Relaxed point defects in CdSiTe3 (P42/mnm)

Each is one defect in a periodic cell, named by the atoms that it adds and removes. Nearby atoms may have rearranged, and its site needn't be the most stable one. Unless it was free, the lattice is the bulk crystal's, which may come from another functional.

One Te vacancy (Cd16Si16Te47), relaxed in r2SCAN+rVV10:
79
Lattice="12.2836 0 0 0 12.2836 0 0 0 18.2791" pbc="T T T"
Te 4.77 1.371 -0.002
Te 10.961 1.435 -0.001
Te 7.541 4.759 0
Te 1.381 10.881 0
Te 7.53 10.896 -0.002
Si 12.046 6.38 1.181
Si 0.024 0.009 1.588
Si 6.132 6.118 1.588
Si 6.149 12.275 1.597
Te 10.752 4.581 2.445
Te 1.561 7.674 2.445
Te 1.63 1.573 2.764
Te 7.722 1.561 2.819
Te 4.569 4.511 2.764
Te 7.679 7.717 2.797
Te 4.58 10.704 2.822
Te 10.708 10.745 2.797
Cd 12.274 3.169 4.392
Cd 9.299 6.064 4.395
Cd 2.972 6.151 4.392
Cd 0.078 9.126 4.396
Cd 3.08 0.007 4.608
Cd 6.137 3.061 4.607
Cd 6.152 9.214 4.626
Cd 9.21 12.273 4.625
Te 10.876 7.55 6.234
Te 10.847 1.58 6.266
Te 1.435 4.706 6.277
Te 7.708 4.683 6.292
Te 4.561 7.578 6.266
Te 1.459 10.718 6.292
Te 4.62 1.522 6.417
Te 7.698 10.728 6.427
Si 3.008 3.135 7.54
Si 9.283 3.124 7.534
Si 3.017 9.143 7.535
Si 9.319 9.106 7.534
Te 7.922 1.724 9.138
Te 1.607 1.765 9.138
Te 4.377 4.536 9.138
Te 10.663 4.497 9.14
Te 7.95 7.71 9.138
Te 1.643 7.763 9.14
Te 4.418 10.503 9.138
Te 10.714 10.475 9.138
Si 3.009 3.133 10.736
Si 9.284 3.121 10.744
Si 3.021 9.141 10.743
Si 9.318 9.107 10.741
Te 7.697 10.728 11.848
Te 4.622 1.52 11.859
Te 10.851 1.579 12.012
Te 1.437 4.705 12
Te 7.71 4.684 11.983
Te 4.563 7.574 12.011
Te 10.874 7.551 12.043
Te 1.458 10.714 11.984
Cd 3.08 0.005 13.668
Cd 6.136 3.062 13.667
Cd 6.152 9.214 13.651
Cd 9.212 12.272 13.651
Cd 12.275 3.169 13.886
Cd 2.974 6.149 13.886
Cd 9.299 6.066 13.881
Cd 0.076 9.125 13.88
Te 1.632 1.572 15.514
Te 7.722 1.561 15.454
Te 4.568 4.508 15.514
Te 7.677 7.716 15.481
Te 4.581 10.704 15.455
Te 10.709 10.747 15.481
Te 10.748 4.579 15.832
Te 1.563 7.676 15.831
Si 0.025 0.009 16.69
Si 6.131 6.116 16.689
Si 6.149 12.276 16.679
Si 12.048 6.378 17.091
Te 4.704 7.462 18.277
Te 10.481 7.946 18.274

One Te vacancy (Cd16Si16Te47, charge -2), relaxed in r2SCAN+rVV10:
79
Lattice="12.2836 0 0 0 12.2836 0 0 0 18.2791" pbc="T T T"
Te 4.75 1.391 -0.001
Te 7.536 4.789 -0.001
Te 4.639 7.432 0.001
Te 10.951 7.474 0.003
Te 1.355 10.892 0.001
Te 7.523 10.9 0.004
Si 0.229 5.911 1.304
Si 0.011 0.031 1.593
Si 6.135 0.007 1.604
Si 6.112 6.131 1.593
Te 10.63 4.497 2.692
Te 1.643 7.793 2.689
Te 1.582 1.594 2.818
Te 7.734 1.607 2.775
Te 4.549 4.561 2.819
Te 7.689 7.723 2.78
Te 4.535 10.692 2.775
Te 10.704 10.737 2.78
Cd 12.174 3.109 4.511
Cd 9.22 6.061 4.484
Cd 3.032 6.254 4.51
Cd 0.08 9.204 4.483
Cd 9.22 0.024 4.569
Cd 6.157 3.084 4.58
Cd 6.118 9.205 4.569
Cd 3.06 12.27 4.58
Te 1.488 4.654 6.294
Te 10.782 7.644 6.268
Te 4.655 1.488 6.366
Te 10.8 1.489 6.387
Te 7.621 4.676 6.387
Te 4.653 7.625 6.387
Te 1.467 10.804 6.385
Te 7.624 10.802 6.356
Si 3.053 3.089 7.534
Si 9.224 9.203 7.527
Si 9.204 3.077 7.56
Si 3.065 9.222 7.559
Te 1.674 1.702 9.138
Te 7.807 1.69 9.141
Te 4.44 4.469 9.137
Te 10.597 4.464 9.143
Te 1.677 7.83 9.142
Te 7.844 7.823 9.136
Te 4.452 10.619 9.141
Te 10.604 10.582 9.136
Si 3.06 3.082 10.739
Si 9.201 3.078 10.724
Si 3.065 9.224 10.724
Si 9.224 9.203 10.745
Te 4.659 1.483 11.914
Te 10.797 1.486 11.892
Te 7.619 4.677 11.9
Te 4.658 7.628 11.892
Te 1.465 10.805 11.9
Te 7.628 10.799 11.923
Te 1.495 4.648 11.975
Te 10.782 7.645 12.002
Cd 9.224 0.018 13.713
Cd 6.156 3.08 13.702
Cd 6.125 9.202 13.713
Cd 3.062 12.27 13.702
Cd 12.18 3.106 13.76
Cd 9.228 6.067 13.795
Cd 3.038 6.246 13.76
Cd 0.077 9.198 13.796
Te 1.584 1.594 15.462
Te 7.733 1.601 15.505
Te 4.55 4.559 15.462
Te 7.696 7.722 15.504
Te 4.541 10.693 15.504
Te 10.704 10.731 15.504
Te 10.642 4.501 15.581
Te 1.641 7.78 15.582
Si 0.012 0.03 16.686
Si 6.137 0.004 16.681
Si 6.112 6.132 16.686
Si 0.227 5.914 16.979
Te 10.993 1.503 18.277

One Te vacancy (Cd16Si16Te47, charge -1, atomic moments summing to 0.5 μB), relaxed in r2SCAN+rVV10:
79
Lattice="12.2836 0 0 0 12.2836 0 0 0 18.2791" pbc="T T T"
Te 7.532 4.755 0.002
Te 10.662 7.763 0
Te 1.389 10.894 0.002
Te 7.538 10.887 0.005
Si 12.233 6.192 1.223
Si 0.033 0.025 1.59
Si 6.116 6.11 1.59
Si 6.149 12.276 1.597
Te 10.684 4.535 2.565
Te 1.607 7.741 2.564
Te 1.617 1.586 2.8
Te 7.735 1.583 2.791
Te 4.557 4.525 2.8
Te 7.68 7.712 2.778
Te 4.559 10.691 2.792
Te 10.715 10.745 2.779
Cd 12.226 3.147 4.448
Cd 9.259 6.064 4.433
Cd 2.995 6.199 4.448
Cd 0.079 9.166 4.433
Cd 9.226 0.007 4.589
Cd 6.158 3.064 4.595
Cd 6.133 9.197 4.589
Cd 3.08 12.272 4.596
Te 10.822 7.604 6.245
Te 10.828 1.539 6.326
Te 1.459 4.682 6.289
Te 7.669 4.683 6.337
Te 4.603 7.596 6.327
Te 1.462 10.758 6.337
Te 4.643 1.501 6.397
Te 7.662 10.762 6.373
Si 3.032 3.11 7.538
Si 9.247 3.106 7.547
Si 3.037 9.178 7.547
Si 9.266 9.159 7.53
Te 1.64 1.734 9.139
Te 7.866 1.714 9.141
Te 4.409 4.502 9.139
Te 10.635 4.486 9.141
Te 1.655 7.792 9.142
Te 7.892 7.77 9.137
Te 10.654 10.533 9.137
Te 4.428 10.559 9.141
Si 3.038 3.104 10.74
Si 9.249 3.103 10.736
Si 3.04 9.176 10.736
Si 9.268 9.157 10.744
Te 4.648 1.495 11.884
Te 7.67 4.68 11.947
Te 1.465 10.755 11.949
Te 7.667 10.759 11.903
Te 10.831 1.533 11.951
Te 1.465 4.677 11.988
Te 4.611 7.595 11.952
Te 10.825 7.602 12.029
Cd 9.231 0.003 13.691
Cd 6.157 3.058 13.686
Cd 6.139 9.196 13.691
Cd 3.086 12.269 13.686
Cd 12.229 3.141 13.827
Cd 9.266 6.065 13.845
Cd 3.001 6.196 13.827
Cd 0.078 9.16 13.845
Te 1.62 1.583 15.479
Te 7.736 1.577 15.487
Te 4.558 4.522 15.479
Te 7.684 7.71 15.502
Te 4.564 10.689 15.488
Te 10.717 10.741 15.502
Te 10.69 4.536 15.711
Te 1.607 7.735 15.711
Si 0.035 0.023 16.689
Si 6.119 6.107 16.688
Si 6.153 12.273 16.685
Si 12.233 6.192 17.058
Te 4.767 1.376 18.276
Te 10.999 1.479 18.277
Te 4.662 7.427 18.276

One Te vacancy (Cd16Si16Te47, charge +1, atomic moments summing to 0.6 μB), relaxed in r2SCAN+rVV10:
79
Lattice="12.2836 0 0 0 12.2836 0 0 0 18.2791" pbc="T T T"
Te 4.758 1.382 0
Te 7.545 4.762 0
Te 4.71 7.47 0
Te 10.467 7.958 0.006
Te 1.381 10.88 -0.001
Te 7.521 10.907 0.004
Si 12.047 6.377 1.191
Si 0.018 0.013 1.595
Si 6.13 6.126 1.597
Si 6.143 12.282 1.608
Te 10.743 4.581 2.439
Te 1.56 7.682 2.438
Te 1.631 1.574 2.76
Te 7.714 1.57 2.826
Te 4.569 4.513 2.761
Te 7.683 7.724 2.798
Te 4.572 10.712 2.828
Te 10.704 10.745 2.796
Cd 12.267 3.168 4.389
Cd 9.295 6.062 4.398
Cd 2.972 6.158 4.389
Cd 0.081 9.131 4.396
Cd 3.075 0.016 4.62
Cd 6.131 3.07 4.619
Cd 6.153 9.221 4.63
Cd 9.203 12.272 4.628
Te 10.88 7.548 6.225
Te 10.844 1.582 6.265
Te 1.419 4.722 6.263
Te 7.706 4.691 6.301
Te 4.558 7.58 6.266
Te 1.451 10.722 6.299
Te 4.606 1.539 6.427
Te 7.699 10.726 6.438
Si 9.278 3.123 7.533
Si 2.986 3.157 7.535
Si 3.017 9.148 7.532
Si 9.327 9.1 7.527
Te 7.925 1.72 9.142
Te 1.575 1.797 9.139
Te 10.663 4.498 9.142
Te 4.345 4.568 9.14
Te 7.979 7.684 9.137
Te 1.642 7.764 9.142
Te 10.742 10.447 9.139
Te 4.42 10.5 9.142
Si 2.989 3.152 10.743
Si 9.334 9.091 10.748
Si 9.285 3.114 10.752
Si 3.027 9.139 10.753
Te 4.609 1.531 11.845
Te 7.709 10.716 11.84
Te 10.852 1.574 12.019
Te 1.423 4.719 12.017
Te 7.71 4.683 11.982
Te 4.568 7.572 12.018
Te 1.459 10.714 11.984
Te 10.885 7.54 12.054
Cd 3.079 0.013 13.658
Cd 6.126 3.064 13.658
Cd 6.156 9.22 13.651
Cd 9.205 12.27 13.652
Cd 12.268 3.169 13.893
Cd 9.298 6.059 13.883
Cd 2.973 6.156 13.892
Cd 0.08 9.125 13.884
Te 1.633 1.571 15.516
Te 7.713 1.567 15.452
Te 4.57 4.51 15.517
Te 7.684 7.72 15.483
Te 4.575 10.71 15.453
Te 10.705 10.741 15.483
Te 10.745 4.581 15.845
Te 1.559 7.678 15.845
Si 0.018 0.012 16.681
Si 6.13 6.125 16.681
Si 6.145 12.28 16.676
Si 12.048 6.376 17.099
Te 10.958 1.432 18.277

One Te vacancy (Cd16Si16Te47, charge +2), relaxed in r2SCAN+rVV10:
79
Lattice="12.2836 0 0 0 12.2836 0 0 0 18.2791" pbc="T T T"
Si 11.676 11.68 1.201
Si 6.159 0.057 1.545
Si 6.096 6.097 1.544
Si 0.061 6.16 1.544
Te 7.754 1.642 2.721
Te 10.799 4.521 2.742
Te 7.684 7.681 2.741
Te 1.643 7.755 2.723
Te 4.523 10.794 2.744
Te 4.516 4.515 2.755
Te 10.456 10.457 2.915
Cd 6.187 3.147 4.534
Cd 9.228 6.141 4.513
Cd 3.149 6.186 4.535
Cd 6.146 9.227 4.516
Cd 9.114 0.096 4.599
Cd 0.095 9.117 4.598
Cd 12.025 3.528 4.975
Cd 3.526 12.024 4.972
Te 10.811 1.477 6.376
Te 7.669 4.687 6.352
Te 10.799 7.611 6.354
Te 4.689 7.669 6.354
Te 1.477 10.81 6.375
Te 7.613 10.8 6.356
Te 4.816 1.612 6.482
Te 1.617 4.813 6.482
Si 9.199 3.073 7.594
Si 3.075 9.198 7.594
Si 9.213 9.211 7.556
Si 3.118 3.114 7.656
Te 10.612 4.463 9.141
Te 7.826 7.821 9.13
Te 4.468 10.608 9.142
Te 10.607 10.602 9.122
Te 1.703 1.698 9.16
Te 7.829 1.679 9.172
Te 4.503 4.499 9.227
Te 1.684 7.825 9.173
Si 9.239 3.069 10.741
Si 3.074 9.236 10.742
Si 9.216 9.213 10.716
Si 3.09 3.08 10.771
Te 4.677 1.477 11.93
Te 10.831 1.469 11.905
Te 1.484 4.667 11.927
Te 7.645 4.663 11.907
Te 4.665 7.641 11.91
Te 10.805 7.618 11.898
Te 1.473 10.832 11.902
Te 7.619 10.802 11.896
Cd 9.196 0.016 13.67
Cd 6.162 3.087 13.696
Cd 12.278 3.075 13.698
Cd 3.085 6.16 13.697
Cd 9.215 6.152 13.702
Cd 0.019 9.199 13.668
Cd 6.154 9.213 13.703
Cd 3.079 12.277 13.698
Te 10.726 10.726 15.449
Te 1.631 1.628 15.521
Te 7.719 1.567 15.493
Te 10.683 4.536 15.496
Te 4.583 4.583 15.47
Te 1.569 7.722 15.493
Te 7.754 7.753 15.503
Te 4.536 10.68 15.495
Si 0.033 0.033 16.598
Si 12.28 6.115 16.659
Si 6.16 6.161 16.666
Si 6.112 12.279 16.661
Te 1.405 4.733 18.249
Te 10.801 1.308 18.259
Te 4.733 1.405 18.252
Te 7.514 4.734 18.255
Te 4.735 7.517 18.252
Te 10.858 7.459 18.265
Te 1.302 10.799 18.262
Te 7.464 10.861 18.264
